Relaxed point defects in SrGeP2O8 (C2/c)

Each is one defect in a periodic cell, named by the atoms that it adds and removes. Nearby atoms may have rearranged, and its site needn't be the most stable one. Unless it was free, the lattice is the bulk crystal's, which may come from another functional.

Se in place of one P atom (Ge20O160P39SeSr20, atomic moments summing to 0.8 μB), relaxed in r2SCAN:
240
Lattice="4.7595 -12.6917 7.1341 4.7595 12.6917 7.1341 -6.7218 0 14.2939" pbc="T T T"
O 1.207 -0.175 2.588
O 1.243 2.45 2.8
O 1.332 -2.698 2.891
Ge 2.384 -6.353 3.575
O 1.287 -1.185 5.01
O 1.267 3.873 4.988
P 3.252 1.318 5.239
P 3.253 6.386 5.249
P 3.266 -8.843 5.273
P 3.262 -3.77 5.262
P -0.17 -1.221 5.436
O 1.802 -3.727 5.675
O 1.795 1.352 5.663
O 1.794 6.418 5.667
O -0.474 0.109 6.192
O -0.364 -2.391 6.446
O -0.366 2.683 6.455
Ge 0.697 -3.801 7.138
Ge 0.701 1.268 7.134
Ge 0.702 6.344 7.14
O 1.765 -5.209 7.833
O 1.768 -0.142 7.821
O 1.767 4.928 7.821
O 5.25 -6.201 7.909
O 5.239 -1.143 7.922
O 5.24 3.923 7.93
O 5.255 8.993 7.922
O 4.689 -11.437 7.978
O 1.857 -7.713 8.071
O 1.874 -2.645 8.08
O 1.874 2.426 8.082
O 1.875 7.504 8.079
O -0.403 -3.875 8.608
O -0.4 1.19 8.604
P 1.565 -6.385 8.829
P 1.574 -1.311 8.83
P 1.574 3.76 8.831
P 1.574 8.836 8.832
Sr 3.915 -4.061 8.923
Sr 3.921 1.015 8.917
Sr 3.925 6.083 8.922
Sr 3.902 11.174 8.912
Sr 3.831 -9.102 8.972
P -1.855 1.226 9.032
O 0.107 -6.415 9.249
O 0.115 -1.345 9.251
O 0.115 3.728 9.251
O 5.964 -7.704 9.742
O 5.959 -2.643 9.762
O -2.155 -0.104 9.788
O 5.962 2.428 9.769
O 5.971 7.495 9.762
O 2.594 -6.24 9.919
O 2.599 -1.151 9.92
O 2.598 3.923 9.922
O 2.594 8.997 9.925
O 6.068 -5.207 10.016
O -2.054 -2.673 10.041
O 6.071 -0.14 10.023
O -2.047 2.396 10.039
O 6.072 4.929 10.028
Ge -0.985 -6.342 10.721
Ge 7.138 -3.804 10.702
Ge -0.98 -1.267 10.724
Ge 7.14 1.271 10.71
Ge -0.978 3.806 10.725
O 0.093 -4.935 11.401
O 0.103 0.14 11.399
O 0.091 5.217 11.407
O 3.528 -8.995 11.513
O 3.559 -3.924 11.5
O 3.565 1.147 11.49
O 3.563 6.234 11.491
O 3.559 11.308 11.486
O -4.566 -1.321 11.557
O 0.193 -7.506 11.656
O 0.197 -2.43 11.66
O 0.209 2.645 11.652
O 0.198 7.725 11.652
O 6.042 -3.728 12.173
O -2.077 -1.177 12.198
O 6.044 1.348 12.177
O -2.068 3.869 12.207
O 6.046 6.424 12.177
P -0.113 -8.838 12.407
P -0.102 -3.765 12.408
P 8.016 -1.23 12.393
P -0.076 1.312 12.404
P -0.102 6.394 12.407
Sr 2.224 -11.166 12.512
Sr 2.239 -6.093 12.499
Sr 2.25 -1.018 12.492
Sr 2.242 4.074 12.499
Sr 2.242 9.152 12.498
P 4.579 -8.841 12.579
P 4.583 -3.763 12.591
P -3.529 -1.205 12.644
P 4.582 1.312 12.586
P 4.584 6.393 12.585
O -1.563 -3.734 12.82
O 6.56 -1.187 12.818
O -1.535 1.34 12.833
O 6.564 3.882 12.817
O -1.563 6.429 12.817
O 4.291 -7.508 13.333
O 4.281 -2.43 13.341
O 4.275 2.646 13.333
O 4.281 7.725 13.338
O 0.905 -9.001 13.504
O 0.923 -3.928 13.497
O -3.804 0.106 13.452
O 0.955 1.153 13.487
O 0.921 6.238 13.498
O 0.911 11.314 13.501
O 4.388 -4.936 13.595
O -3.723 -2.406 13.611
O 4.384 0.141 13.591
O 4.382 5.22 13.587
O -3.702 2.659 13.665
Ge -2.651 -3.82 14.296
Ge 5.456 -1.266 14.283
Ge -2.558 1.265 14.343
Ge 5.448 3.806 14.273
Ge -2.651 6.354 14.292
O -1.581 -5.236 14.974
O 6.524 -2.683 14.962
O -1.477 -0.181 14.97
O 6.505 2.398 14.972
O -1.558 4.97 14.976
O 1.871 -11.305 15.083
O 1.88 -6.244 15.077
O 1.88 -1.16 15.07
O 1.87 3.93 15.073
O 1.872 9.011 15.078
O -1.482 -7.735 15.229
O -1.451 -2.676 15.225
O 6.614 -0.105 15.238
O -1.371 2.49 15.207
O -1.475 7.525 15.228
O 4.363 -6.433 15.745
O 4.358 -1.355 15.749
O 4.351 3.736 15.744
O -3.744 -3.899 15.763
Se -5.226 1.218 15.9
P -1.781 -6.403 15.981
P -1.729 -1.342 15.98
O -3.418 1.181 15.96
P 6.3 1.23 15.979
P -1.745 3.794 15.977
P -1.783 8.853 15.982
Sr 0.555 -9.14 16.079
Sr 0.564 -4.084 16.073
Sr 0.592 1 16.072
Sr 0.567 6.11 16.078
Sr 0.554 11.18 16.086
P 2.906 -6.398 16.168
P 2.899 -1.319 16.165
P 2.893 3.77 16.164
P 2.899 8.849 16.166
O -3.238 -6.434 16.401
O 4.873 -3.891 16.379
O -3.193 -1.373 16.388
O 4.829 1.192 16.364
O -3.216 3.752 16.361
O 2.601 -7.726 16.929
O 2.598 -2.652 16.915
O 2.589 2.441 16.921
O 2.6 7.518 16.92
O -0.762 -11.306 17.059
O -0.754 -6.25 17.072
O -0.718 -1.207 17.086
O 7.276 1.409 17.106
O -0.751 3.967 17.092
O -0.763 9.021 17.077
O 2.711 -5.223 17.168
O 2.7 -0.148 17.171
O 2.702 4.944 17.167
Ge -4.307 -1.288 17.85
Ge -4.336 3.816 17.817
Ge 3.781 -3.807 17.85
Ge 3.769 1.272 17.852
O 4.848 -2.395 18.537
O 4.84 2.682 18.537
O -3.276 5.215 18.537
O -3.266 -4.943 18.554
O 0.204 -3.936 18.642
O -3.261 0.119 18.565
O 0.195 1.153 18.642
O 0.195 6.239 18.648
O 0.214 -9.048 18.684
O -3.16 -7.512 18.809
O -3.148 -2.442 18.803
O 4.947 0.11 18.786
O -3.183 2.636 18.751
O -3.166 7.721 18.796
O 2.685 -3.728 19.32
O 2.677 1.348 19.322
O 2.679 6.424 19.323
P 4.651 -1.221 19.539
Sr -1.114 -11.191 19.583
Sr -1.118 -6.095 19.645
Sr -1.12 -1.01 19.642
Sr -1.134 4.056 19.649
P 1.225 -3.766 19.734
P 1.217 1.315 19.735
P 1.219 6.391 19.739
Sr -1.117 9.141 19.652
P 1.236 -8.866 19.776
O 3.19 -1.19 19.952
O 3.185 3.888 19.952
O 0.932 -7.523 20.506
O 0.921 -2.435 20.486
O 0.914 2.645 20.488
O 0.924 7.722 20.493
O -2.443 1.189 20.626
O -2.447 6.221 20.635
O -2.436 11.281 20.634
O -2.427 -8.996 20.655
O 1.031 -4.939 20.738
O -2.44 -3.929 20.65
O 1.022 0.141 20.738
O 1.022 5.218 20.742
Ge 2.095 -1.268 21.421
Ge 2.092 3.808 21.423
O 3.17 -2.669 22.11
O 3.166 2.395 22.102
O 3.274 -0.106 22.357
O 1.011 -6.405 22.894
O 0.998 -1.344 22.89
O 1.001 3.725 22.895
P 2.968 1.226 23.105
P -0.452 -6.371 23.296
P -0.461 -1.309 23.309
P -0.458 3.761 23.314
P -0.446 8.829 23.309
O 1.516 -3.877 23.528
O 1.513 1.191 23.531
O 1.483 -2.395 25.675
O 1.497 2.675 25.694
O 1.597 0.103 25.935

Se in place of one P atom (Ge10O80P19SeSr10, charge +1), loosely relaxed in HSE06:
120
Lattice="-8.1205 7.615 0.0129 4.7595 7.615 7.1341 3.3609 10.1534 -7.147" pbc="T T T"
O 0.368 12.563 -6.456
O -1.803 13.881 -5.699
P 0.205 11.392 -5.449
Sr 2.448 8.489 -5.338
P -3.248 13.889 -5.257
Sr 2.424 13.88 -5.324
Se -3.29 18.995 -5.286
O -1.248 11.35 -5.017
O -1.307 16.429 -5.024
O -3.533 12.56 -4.513
O -3.645 17.572 -4.531
O 1.233 11.582 -4.372
O 1.178 16.581 -4.372
O 4.569 12.595 -4.218
O -3.432 15.053 -4.241
Ge -2.358 11.407 -3.57
Ge -2.35 16.413 -3.522
O -1.296 7.749 -2.899
O -1.305 12.828 -2.869
O -1.365 17.915 -2.921
O 2.161 8.729 -2.795
O -5.922 11.289 -2.781
O 2.168 13.888 -2.779
O -1.173 10.254 -2.63
O -1.176 15.318 -2.587
O -1.231 20.413 -2.636
O -3.455 11.493 -2.101
O 4.646 14.053 -2.105
O -3.489 16.571 -2.119
P -1.466 8.917 -1.901
P -1.534 19.076 -1.898
Sr 0.832 6.58 -1.776
Sr 0.85 11.694 -1.789
P -1.492 13.976 -1.85
Sr 0.864 16.783 -1.776
P 3.173 8.914 -1.705
P -4.91 11.466 -1.687
P 3.185 14.027 -1.685
P 3.196 19.075 -1.7
O -2.93 8.959 -1.494
O -2.985 19.115 -1.475
O -2.949 14.032 -1.444
O 5.184 16.582 -1.442
O 2.877 10.252 -0.976
O 2.88 20.412 -0.968
O -5.222 7.73 -0.901
O -5.221 12.79 -0.942
O 2.901 15.352 -0.932
O -0.487 3.717 -0.779
O -0.474 8.742 -0.791
O -0.481 13.809 -0.759
O -0.506 18.896 -0.821
O 2.999 7.752 -0.695
O -5.105 10.289 -0.68
O 2.99 12.839 -0.71
O 3.014 17.919 -0.684
O -0.467 24.015 -0.743
Ge -4.003 8.896 -0.057
Ge 4.042 11.415 -0.022
Ge -4.061 13.96 0.007
Ge 4.074 16.511 0.012
O 0.421 1.429 0.647
O -3.003 7.49 0.707
O -3.016 12.545 0.714
O 5.115 15.07 0.693
O -3.017 17.612 0.658
O 0.467 6.444 0.817
O 0.465 11.519 0.793
O 0.508 16.632 0.779
O 0.474 21.668 0.804
O -2.931 4.993 0.917
O -2.896 10.053 0.945
O 5.218 12.566 0.918
O -2.889 15.115 0.942
O 5.256 17.665 0.952
O 2.954 6.263 1.447
O 2.943 11.331 1.431
O -5.066 8.813 1.523
O 2.976 16.423 1.466
P -3.211 6.308 1.688
P -3.204 11.376 1.707
P 4.914 13.885 1.677
P -3.183 16.454 1.67
Sr -0.824 8.634 1.788
Sr -0.84 13.686 1.794
Sr -0.825 18.768 1.754
P 1.509 6.312 1.89
P 1.495 11.37 1.873
P 1.518 16.455 1.875
O 3.499 8.799 2.125
O -4.666 11.329 2.137
O 3.462 13.856 2.095
O 1.214 10.042 2.629
O 1.211 15.121 2.612
O 1.223 4.988 2.661
O -2.138 16.635 2.735
O -2.194 11.529 2.803
O 5.934 14.035 2.771
O 1.33 7.485 2.881
O 1.308 12.544 2.871
O 1.33 17.619 2.882
Ge 2.416 3.896 3.621
Ge 2.39 8.899 3.577
Ge 2.374 13.957 3.558
O 3.456 10.311 4.258
O -4.634 12.869 4.304
O -1.18 8.737 4.357
O -1.217 13.898 4.37
O 3.569 7.747 4.541
O 3.541 12.81 4.514
O 1.29 8.967 5.032
O 1.266 14.057 5.017
Sr -2.465 16.787 5.213
P 3.28 6.427 5.301
P 3.254 11.478 5.263
Sr -2.512 11.692 5.373
P -0.183 14.019 5.451
O 1.796 11.505 5.672
O -0.378 12.834 6.429
Ge 0.687 11.411 7.115

Se in place of one P atom (Ge10O80P19SeSr10, atomic moments summing to 0.8 μB), loosely relaxed in HSE06:
120
Lattice="-8.1205 7.615 0.0129 4.7595 7.615 7.1341 3.3609 10.1534 -7.147" pbc="T T T"
O 0.333 12.531 -6.453
O 3.324 11.396 -6.318
O -1.814 13.871 -5.704
Se -3.253 18.982 -5.525
Sr 2.507 8.642 -5.379
P 0.136 11.371 -5.442
Sr 2.428 13.714 -5.307
P -3.262 13.911 -5.261
O -1.327 11.333 -5.048
O -1.223 16.397 -5.027
O -3.534 17.599 -4.564
O -3.566 12.58 -4.513
O 4.621 12.604 -4.376
O 1.251 16.521 -4.352
O 1.113 11.555 -4.322
O -3.421 15.073 -4.252
Ge -2.395 11.419 -3.571
Ge -2.344 16.484 -3.579
O -1.302 7.753 -2.861
O -1.328 12.83 -2.884
O -1.299 17.889 -2.852
O 2.176 8.779 -2.804
O 2.134 13.834 -2.772
O -5.948 11.245 -2.727
O -1.229 20.405 -2.679
O -1.213 10.259 -2.644
O -1.192 15.328 -2.618
O 4.62 14.032 -2.188
O -3.478 11.481 -2.096
O -3.471 16.595 -2.137
P -1.475 8.938 -1.877
P -1.503 13.996 -1.88
P -1.5 19.09 -1.893
Sr 0.863 6.621 -1.797
Sr 0.828 11.68 -1.772
Sr 0.847 16.762 -1.79
P 3.2 8.938 -1.718
P 3.183 14.004 -1.713
P 3.19 19.074 -1.714
P -4.924 11.437 -1.645
O -2.961 14.043 -1.472
O 5.171 16.574 -1.458
O -2.95 19.128 -1.46
O -2.923 8.958 -1.425
O 2.903 10.263 -0.96
O 2.9 15.338 -0.969
O 2.881 20.407 -0.977
O -5.221 12.781 -0.922
O -0.473 3.686 -0.769
O -5.187 7.715 -0.809
O -0.439 8.806 -0.802
O -0.495 13.821 -0.783
O -0.472 18.973 -0.803
O -0.477 23.959 -0.806
O 3.014 7.76 -0.725
O 3.017 12.843 -0.7
O 3 17.907 -0.709
O -5.087 10.275 -0.621
Ge 4.067 11.428 -0.015
Ge -4.045 13.969 -0.007
Ge 4.058 16.496 -0.008
Ge -3.948 8.887 0.073
O -2.874 7.443 0.717
O -2.962 12.584 0.691
O 5.112 15.078 0.68
O -2.99 17.635 0.688
O 0.513 6.517 0.757
O 0.487 11.556 0.801
O 0.468 16.592 0.787
O 0.473 21.702 0.792
O -2.884 4.946 0.918
O 5.234 12.582 0.942
O -2.877 15.141 0.929
O -2.767 10.106 0.953
O 5.207 17.652 0.957
O 2.978 6.29 1.438
O 2.961 11.351 1.442
O 2.941 16.409 1.437
P -3.129 6.266 1.697
O -4.82 8.803 1.679
P -3.137 11.42 1.699
P 4.937 13.912 1.688
P -3.175 16.462 1.683
Sr -0.783 8.613 1.778
Sr -0.828 13.727 1.796
Sr -0.838 18.778 1.784
P 1.522 6.323 1.85
P 1.513 11.386 1.882
P 1.493 16.444 1.875
O 3.497 8.813 2.11
O -4.603 11.369 2.087
O 3.489 13.877 2.128
O 1.215 4.984 2.57
O 1.227 10.05 2.623
O 1.215 15.118 2.636
O -2.157 11.622 2.818
O 5.963 14.079 2.771
O -2.151 16.624 2.771
O 1.339 7.475 2.872
O 1.329 12.548 2.893
O 1.3 17.618 2.87
Ge -5.737 11.434 3.523
Ge 2.394 8.889 3.569
Ge 2.386 13.959 3.586
O -4.692 12.836 4.246
O -1.182 8.745 4.338
O 3.462 10.296 4.267
O -1.208 13.97 4.406
O 3.556 7.717 4.513
O 3.556 12.802 4.535
O 1.285 8.959 5.019
O 1.278 14.059 5.043
P 3.257 6.38 5.249
P 3.27 11.463 5.275
Sr -2.509 16.729 5.291
Sr -2.543 11.69 5.372
P -0.17 14.037 5.489
O 1.81 11.487 5.68
O -0.373 12.814 6.419
Ge 0.69 11.405 7.123

Se in place of one P atom (Ge10O80P19SeSr10, charge -1), loosely relaxed in HSE06:
120
Lattice="-8.1205 7.615 0.0129 4.7595 7.615 7.1341 3.3609 10.1534 -7.147" pbc="T T T"
O 0.299 12.506 -6.441
O 3.119 11.297 -6.043
O -1.829 13.864 -5.707
Sr 2.538 8.801 -5.396
P 0.069 11.36 -5.426
Sr 2.423 13.587 -5.279
P -3.278 13.928 -5.266
O -1.41 11.324 -5.081
O -1.176 16.361 -5.033
O -3.465 17.599 -4.618
O -3.599 12.597 -4.516
O 4.648 12.603 -4.446
O 0.975 11.545 -4.255
O -3.418 15.085 -4.257
O 1.283 16.505 -4.339
Ge -2.428 11.427 -3.577
Ge -2.329 16.524 -3.626
O -1.344 12.832 -2.897
O -1.314 7.756 -2.837
O 2.177 8.808 -2.803
O 2.113 13.8 -2.758
O -1.272 17.878 -2.822
O -1.253 10.259 -2.651
O -5.961 11.249 -2.717
O -1.221 20.407 -2.69
O -1.194 15.335 -2.635
O 4.608 14.024 -2.232
O -3.462 16.615 -2.164
O -3.493 11.495 -2.103
P -1.498 8.949 -1.857
P -1.508 14.007 -1.901
P -1.481 19.1 -1.896
Sr 0.876 6.655 -1.806
Sr 0.8 11.66 -1.752
Sr 0.843 16.748 -1.804
P 3.217 8.954 -1.731
P 3.185 13.99 -1.726
P 3.184 19.074 -1.721
P -4.935 11.437 -1.633
O -2.962 14.059 -1.481
O 5.172 16.574 -1.452
O -2.93 19.135 -1.451
O -2.93 8.957 -1.369
O 2.922 10.273 -0.956
O 2.899 15.33 -0.988
O 2.882 20.403 -0.981
O -5.221 12.794 -0.923
O -0.46 3.641 -0.763
O -5.169 7.706 -0.817
O -0.426 8.841 -0.811
O -0.497 13.826 -0.804
O -0.453 19.001 -0.801
O -0.471 23.948 -0.842
O 3.031 7.773 -0.74
O 3.032 12.847 -0.691
O 2.986 17.896 -0.73
O -5.077 10.286 -0.616
Ge 4.082 11.438 -0.014
Ge -4.037 13.976 -0.013
Ge 4.044 16.486 -0.013
Ge 4.054 21.556 -0.013
Ge -3.947 8.877 0.169
O 0.54 6.555 0.733
O -2.81 7.394 0.697
O -2.932 12.614 0.686
O 5.106 15.084 0.684
O -2.974 17.651 0.704
O 0.497 11.573 0.808
O 0.432 16.566 0.796
O 0.468 21.718 0.777
O -2.853 4.904 0.936
O -2.694 10.148 0.942
O -2.867 15.158 0.926
O 5.24 12.594 0.953
O 5.152 17.641 0.981
O 2.993 6.311 1.434
O 2.971 11.358 1.445
O 2.905 16.396 1.419
Se -6.656 8.828 1.462
P -3.084 6.243 1.696
O -4.731 8.792 1.739
P -3.102 11.44 1.691
P 4.946 13.927 1.699
P -3.171 16.471 1.689
P 1.531 6.327 1.835
Sr -0.791 8.602 1.775
Sr -0.824 13.741 1.8
Sr -0.846 18.797 1.794
P 1.524 11.391 1.887
P 1.466 16.434 1.879
O 3.497 8.823 2.102
O -4.569 11.397 2.06
O 3.496 13.884 2.145
O 1.217 4.986 2.533
O 1.232 10.052 2.619
O 1.209 15.111 2.651
O -2.139 11.669 2.823
O 5.967 14.087 2.783
O -2.159 16.625 2.787
O 1.34 7.473 2.868
O 1.339 12.547 2.902
O 1.265 17.612 2.867
Ge -5.745 11.386 3.461
Ge 2.396 8.883 3.565
Ge 2.396 13.955 3.604
O -4.717 12.821 4.226
O -1.187 8.756 4.328
O 3.467 10.284 4.266
O -1.189 13.957 4.404
O 3.553 7.706 4.497
O 3.571 12.788 4.553
O 1.28 8.953 5.012
O 1.292 14.038 5.052
P 3.248 6.362 5.224
P 3.282 11.444 5.286
Sr -2.493 16.712 5.334
Sr -2.548 11.688 5.366
P -0.158 14.035 5.496
O 1.822 11.467 5.692
O -0.361 12.805 6.423

Ti in place of one Sr atom (Ge10O80P20Sr9Ti, charge +2), loosely relaxed in r2SCAN:
120
Lattice="-8.1205 7.615 0.0129 4.7595 7.615 7.1341 3.3609 10.1534 -7.147" pbc="T T T"
Ge -0.677 14.06 -7.028
O 0.603 12.642 -6.281
O -1.714 13.9 -5.551
P 0.289 11.324 -5.486
Sr 2.508 8.469 -5.407
Ti 2.508 13.014 -5.37
P -3.381 18.974 -5.289
P -3.204 13.903 -5.238
O -1.335 16.49 -5.062
O -1.106 11.355 -4.963
O 1.5 11.51 -4.503
O -3.498 12.572 -4.492
O 4.415 12.649 -4.472
O -3.644 17.682 -4.519
O -3.466 15.091 -4.27
O 1.114 16.808 -4.274
Ge -2.359 11.414 -3.565
Ge -2.382 16.472 -3.576
O 2.362 13.827 -3.415
O 2.155 8.676 -2.85
O -1.348 17.892 -2.901
O -1.239 7.698 -2.767
O -5.954 11.35 -2.801
O -1.274 12.782 -2.835
O -1.308 20.389 -2.841
O -1.211 10.206 -2.707
O -1.193 15.309 -2.654
O 4.642 14.011 -2.251
O -3.467 11.478 -2.105
P 3.137 13.971 -2.058
O -3.493 16.579 -2.137
P -1.586 19.124 -1.987
P -1.499 8.936 -1.855
P -1.489 13.991 -1.872
Sr 0.912 6.604 -1.777
P 3.166 8.89 -1.754
Sr 0.763 16.854 -1.773
P -4.931 11.472 -1.701
O -3.054 19.125 -1.599
P 3.243 19.12 -1.614
O -2.963 8.948 -1.48
O -2.954 14.036 -1.472
O 5.162 16.517 -1.527
Sr 0.6 11.482 -1.437
O 2.774 15.28 -1.293
O 2.812 12.782 -1.111
O 2.81 10.223 -1.024
O -5.231 7.697 -0.893
O -5.218 12.78 -0.908
O -0.563 19.067 -0.878
O -0.471 8.948 -0.756
O -5.156 10.256 -0.752
O -0.473 13.834 -0.768
O 2.965 17.843 -0.752
O -0.495 23.86 -0.766
O 3.001 7.75 -0.72
O 2.988 20.345 -0.696
O -0.702 3.698 -0.171
Ge 3.968 11.419 -0.159
Ge 3.998 16.417 -0.139
Ge -4.068 8.899 -0.01
Ge -4.047 13.974 0.005
O 5.033 15.062 0.628
O -3.059 17.663 0.594
O -3.018 7.526 0.706
O -2.965 12.582 0.695
O 0.191 1.408 0.843
O 0.551 6.715 0.77
O 5.107 12.59 0.762
O 0.453 16.542 0.791
O 5.271 17.663 0.844
O 0.572 21.625 0.768
O -2.931 10.063 0.928
O -2.895 15.17 0.926
O -2.866 5.035 1.05
O 0.322 11.483 1.042
O 2.843 11.432 1.292
O 2.947 16.339 1.346
O -5.337 8.862 1.37
O 3.003 6.361 1.474
P 4.907 13.866 1.618
P -3.146 16.525 1.639
P -3.201 6.384 1.75
P -3.223 11.402 1.673
Sr -0.843 18.89 1.725
Sr -0.847 13.784 1.819
P 1.531 6.419 1.867
Sr -0.821 8.714 1.855
P 1.508 16.425 1.857
O -4.72 11.376 1.984
P 1.499 11.396 1.987
O 3.528 13.814 2.238
O 3.592 8.948 2.255
O 1.186 5.054 2.535
O 6.042 13.959 2.603
O -2.019 16.704 2.632
O 1.266 15.143 2.708
O 1.347 10.094 2.806
O -2.257 11.53 2.812
O 1.367 17.661 2.788
O 1.385 7.529 2.956
O 1.385 12.572 2.986
Ge 2.36 3.931 3.443
Ge 2.467 8.885 3.704
Ge 2.424 13.952 3.688
O -4.639 12.829 4.211
O -1.142 8.991 4.432
O -1.179 13.888 4.372
O 3.629 7.688 4.575
O 3.61 10.244 4.673
O 3.657 12.743 4.84
O 1.305 14.009 5.121
Sr -2.313 16.613 5.08
O 1.354 8.948 5.161
P 3.283 6.33 5.259
Sr -2.514 11.498 5.344
P -0.171 13.986 5.486
P 3.286 11.444 5.603
O 1.779 11.478 5.792
O -0.406 12.804 6.467

Ti in place of one Sr atom (Ge10O80P20Sr9Ti, atomic moments summing to 1.8 μB), loosely relaxed in r2SCAN:
120
Lattice="-8.1205 7.615 0.0129 4.7595 7.615 7.1341 3.3609 10.1534 -7.147" pbc="T T T"
O 0.376 12.526 -6.534
Ti 2.29 13.356 -5.738
O -1.785 13.858 -5.676
P 0.213 11.382 -5.468
Sr 2.532 8.566 -5.367
P -3.248 13.899 -5.267
P -3.292 19.025 -5.232
O -1.283 16.387 -5.058
O -1.219 11.355 -4.997
O -3.59 17.635 -4.583
O 1.302 11.662 -4.457
O -3.538 12.563 -4.522
O 1.173 16.698 -4.352
O -3.443 15.069 -4.262
O 4.726 12.48 -4.152
Ge -2.366 11.426 -3.552
Ge 5.709 13.968 -3.588
Ge -2.386 16.512 -3.599
O -1.305 7.766 -2.877
O -1.312 12.851 -2.88
O -1.337 17.946 -2.941
O 2.151 8.78 -2.793
O -5.964 11.298 -2.783
O 2.123 13.861 -2.757
O -1.187 10.274 -2.613
O -1.216 15.359 -2.63
O -1.2 20.447 -2.595
O -3.48 11.513 -2.105
O 4.632 14.081 -2.114
O -3.486 16.6 -2.135
P -1.5 8.938 -1.868
P -1.509 14.028 -1.878
P -1.504 19.09 -1.897
Sr 0.853 6.657 -1.773
Sr 0.876 11.753 -1.806
Sr 0.851 16.746 -1.807
P 3.184 8.945 -1.707
P -4.94 11.474 -1.691
P 3.172 14.024 -1.701
P 3.187 19.087 -1.687
O -2.963 8.976 -1.464
O -2.968 14.053 -1.46
O 5.175 16.603 -1.45
O -2.957 19.123 -1.456
O -5.25 7.742 -0.983
O 2.885 10.278 -0.957
O -5.245 12.813 -0.955
O 2.873 20.432 -0.959
O 2.885 15.359 -0.931
O -0.486 8.771 -0.772
O -0.486 13.869 -0.786
O -0.478 18.878 -0.814
O -0.461 23.997 -0.797
O -0.6 3.626 -0.686
O 3.006 7.776 -0.697
O -5.128 10.307 -0.683
O 3.009 12.854 -0.678
O 3.022 17.939 -0.651
Ge -4.072 8.876 -0.004
Ge 4.068 11.428 -0.012
Ge -4.065 13.956 0.007
Ge 4.07 16.491 0.002
O -3.018 7.417 0.635
O -3.005 12.518 0.672
O 5.139 15.075 0.685
O -2.993 17.607 0.679
O 0.5 6.518 0.761
O 0.507 11.569 0.783
O 0.515 16.624 0.788
O 0.492 21.673 0.771
O 0.401 1.542 0.857
O 5.255 12.572 0.944
O -2.837 4.907 1.005
O -2.896 10.008 0.96
O -2.881 15.104 0.958
O 5.268 17.646 0.969
O -5.222 8.791 1.414
O 2.962 6.256 1.455
O 2.982 11.335 1.463
O 2.996 16.423 1.484
P -3.173 6.286 1.697
P -3.193 11.357 1.692
P 4.956 13.903 1.692
P -3.184 16.445 1.693
Sr -0.84 8.584 1.791
Sr -0.834 13.671 1.773
Sr -0.826 18.75 1.764
P 1.492 6.275 1.863
P 1.522 11.374 1.877
P 1.53 16.45 1.884
O 3.479 8.8 2.103
O -4.646 11.32 2.121
O 3.501 13.864 2.124
O 1.185 4.925 2.565
O 1.207 10.031 2.607
O 1.221 15.112 2.622
O -2.16 11.529 2.774
O 5.981 14.074 2.781
O -2.163 16.617 2.788
O 1.319 7.43 2.908
O 1.342 12.53 2.905
O 1.341 17.621 2.892
Ge 2.37 8.864 3.558
Ge 2.395 13.961 3.577
O -4.69 12.855 4.249
O 3.432 10.31 4.265
O -1.185 13.805 4.346
O -1.197 8.746 4.374
O 3.565 7.742 4.518
O 3.574 12.801 4.571
O 1.282 8.978 5.028
O 1.288 14.047 5.033
P 3.264 6.399 5.254
P 3.214 11.463 5.275
Sr -2.53 11.684 5.334
Sr -2.515 16.78 5.343
P -0.174 14.009 5.439
O 1.748 11.53 5.649
O -0.361 12.868 6.485
Ge 0.682 11.441 7.133
